Relaxed crystal structures

Nb3Co5B2 (P4/mbm), relaxed in r2SCAN:
{"group": "P4/mbm", "cell": {"a": 8.859, "c": 2.949}, "sites": [["Nb", "2a", 0, 0, 0], ["Nb", "4g", 0.1767, 0.6767, 0], ["Co", "2c", 0, 0.5, 0.5], ["Co", "8j", 0.0673, 0.2244, 0.5], ["B", "4g", 0.3815, 0.8815, 0]]}

Zr3Co5B2 (P4/mbm), relaxed in r2SCAN:
{"group": "P4/mbm", "cell": {"a": 9.047, "c": 3.053}, "sites": [["Zr", "2a", 0, 0, 0], ["Zr", "4g", 0.1749, 0.6749, 0], ["Co", "2c", 0, 0.5, 0.5], ["Co", "8j", 0.0688, 0.2307, 0.5], ["B", "4g", 0.3817, 0.8817, 0]]}

Hf2VCo5B2 (P4/mbm), relaxed in r2SCAN:
{"group": "P4/mbm", "cell": {"a": 8.731, "c": 2.998}, "sites": [["V", "2a", 0, 0, 0], ["Hf", "4g", 0.177, 0.677, 0], ["Co", "2c", 0, 0.5, 0.5], ["Co", "8j", 0.0665, 0.2221, 0.5], ["B", "4g", 0.3816, 0.8816, 0]]}

HfMnCo2B (P4/mbm), relaxed in r2SCAN:
{"group": "P4/mbm", "cell": {"a": 8.72, "c": 3.015}, "sites": [["Mn", "2a", 0, 0, 0], ["Hf", "4g", 0.1747, 0.6747, 0], ["Mn", "2c", 0, 0.5, 0.5], ["Co", "8j", 0.0696, 0.2198, 0.5], ["B", "4g", 0.3796, 0.8796, 0]]}

Nb3MnCo4B2 (P4/mbm), relaxed in r2SCAN:
{"group": "P4/mbm", "cell": {"a": 8.826, "c": 2.984}, "sites": [["Nb", "2a", 0, 0, 0], ["Nb", "4g", 0.1719, 0.6719, 0], ["Mn", "2c", 0, 0.5, 0.5], ["Co", "8j", 0.0724, 0.2212, 0.5], ["B", "4g", 0.3785, 0.8785, 0]]}

Hf3Co4NiB2 (P4/mbm), relaxed in r2SCAN:
{"group": "P4/mbm", "cell": {"a": 8.916, "c": 3.091}, "sites": [["Hf", "2a", 0, 0, 0], ["Hf", "4g", 0.1781, 0.6781, 0], ["Ni", "2c", 0, 0.5, 0.5], ["Co", "8j", 0.0668, 0.2299, 0.5], ["B", "4g", 0.383, 0.883, 0]]}

Hf2NbCo4RhB2 (P4/mbm), relaxed in r2SCAN:
{"group": "P4/mbm", "cell": {"a": 9.018, "c": 3.072}, "sites": [["Nb", "2a", 0, 0, 0], ["Hf", "4g", 0.1771, 0.6771, 0], ["Rh", "2c", 0, 0.5, 0.5], ["Co", "8j", 0.0702, 0.2202, 0.5], ["B", "4g", 0.3729, 0.8729, 0]]}

TiTa2Co4RuB2 (P4/mbm), relaxed in r2SCAN:
{"group": "P4/mbm", "cell": {"a": 8.892, "c": 2.951}, "sites": [["Ti", "2a", 0, 0, 0], ["Ta", "4g", 0.1782, 0.6782, 0], ["Ru", "2c", 0, 0.5, 0.5], ["Co", "8j", 0.07, 0.2157, 0.5], ["B", "4g", 0.3709, 0.8709, 0]]}

ScTa2Co5B2 (P4/mbm), relaxed in r2SCAN:
{"group": "P4/mbm", "cell": {"a": 8.854, "c": 2.945}, "sites": [["Sc", "2a", 0, 0, 0], ["Ta", "4g", 0.1757, 0.6757, 0], ["Co", "2c", 0, 0.5, 0.5], ["Co", "8j", 0.0698, 0.2267, 0.5], ["B", "4g", 0.381, 0.881, 0]]}

Hf3Co4CuB2 (P4/mbm), relaxed in r2SCAN:
{"group": "P4/mbm", "cell": {"a": 8.966, "c": 3.111}, "sites": [["Hf", "2a", 0, 0, 0], ["Hf", "4g", 0.1798, 0.6798, 0], ["Cu", "2c", 0, 0.5, 0.5], ["Co", "8j", 0.0656, 0.2299, 0.5], ["B", "4g", 0.3789, 0.8789, 0]]}

Hf2VCo4NiB2 (P4/mbm), relaxed in r2SCAN:
{"group": "P4/mbm", "cell": {"a": 8.763, "c": 3.006}, "sites": [["V", "2a", 0, 0, 0], ["Hf", "4g", 0.1797, 0.6797, 0], ["Ni", "2c", 0, 0.5, 0.5], ["Co", "8j", 0.065, 0.2227, 0.5], ["B", "4g", 0.3817, 0.8817, 0]]}

Zr3Co4NiB2 (P4/mbm), relaxed in r2SCAN:
{"group": "P4/mbm", "cell": {"a": 9.05, "c": 3.079}, "sites": [["Zr", "2a", 0, 0, 0], ["Zr", "4g", 0.1779, 0.6779, 0], ["Ni", "2c", 0, 0.5, 0.5], ["Co", "8j", 0.0667, 0.2321, 0.5], ["B", "4g", 0.3827, 0.8827, 0]]}

Hf2TiCo4NiB2 (P4/mbm), relaxed in r2SCAN:
{"group": "P4/mbm", "cell": {"a": 8.798, "c": 3.042}, "sites": [["Ti", "2a", 0, 0, 0], ["Hf", "4g", 0.1789, 0.6789, 0], ["Ni", "2c", 0, 0.5, 0.5], ["Co", "8j", 0.0655, 0.2237, 0.5], ["B", "4g", 0.3818, 0.8818, 0]]}
